Relaxed point defects in Ca2YPt2 (R-3)

Each is one defect in a periodic cell, named by the atoms that it adds and removes. Nearby atoms may have rearranged, and its site needn't be the most stable one. Unless it was free, the lattice is the bulk crystal's, which may come from another functional.

One interstitial H atom (Ca18HPt18Y9), relaxed in r2SCAN with the lattice free:
46
Lattice="-8.6437 0 0 4.3218 7.4856 0 0 0 -17.3065" pbc="T T T"
Y -4.325 2.493 -16.835
Pt 1.569 3.11 -16.171
Pt -2.415 4.566 -16.171
Pt 0.838 7.289 -16.171
Ca -1.067 1.93 -15.7
Ca 3.178 5.596 -15.7
Ca -2.119 7.439 -15.7
Y -0.003 4.988 -14.451
Ca -3.26 0.561 -13.202
Ca -6.53 2.537 -13.202
Ca -3.184 4.381 -13.202
Pt -0.843 2.688 -12.731
Pt 2.41 5.411 -12.732
Pt -1.575 6.866 -12.732
Y 4.319 7.483 -12.067
Y -0.003 4.988 -11.028
Pt 0.846 2.306 -10.357
Pt -2.75 5.594 -10.357
Pt 1.895 7.065 -10.357
Ca -5.458 0.602 -9.904
Ca -2.12 2.457 -9.904
Ca -5.396 4.421 -9.904
Y 4.319 7.483 -8.661
Ca 0.997 3.125 -7.36
Ca -2.116 5.054 -7.36
Ca 1.111 6.785 -7.36
Pt -6.279 0.473 -6.983
Pt -1.598 1.81 -6.983
Pt -5.096 5.196 -6.983
Y -4.325 2.493 -6.365
H -0.003 4.988 -5.798
Y 4.319 7.484 -5.231
Pt -2.729 0.681 -4.613
Pt -6.692 2.018 -4.613
Pt -3.553 4.781 -4.613
Ca -1.116 3.191 -4.235
Ca 2.11 4.922 -4.235
Ca -1.002 6.851 -4.235
Y -4.325 2.493 -2.935
Ca -2.208 0.034 -1.692
Ca -7.513 1.889 -1.692
Ca -3.253 5.556 -1.692
Pt -5.174 0.185 -1.238
Pt -1.901 2.912 -1.238
Pt -5.899 4.383 -1.238
Y -0.003 4.988 -0.568
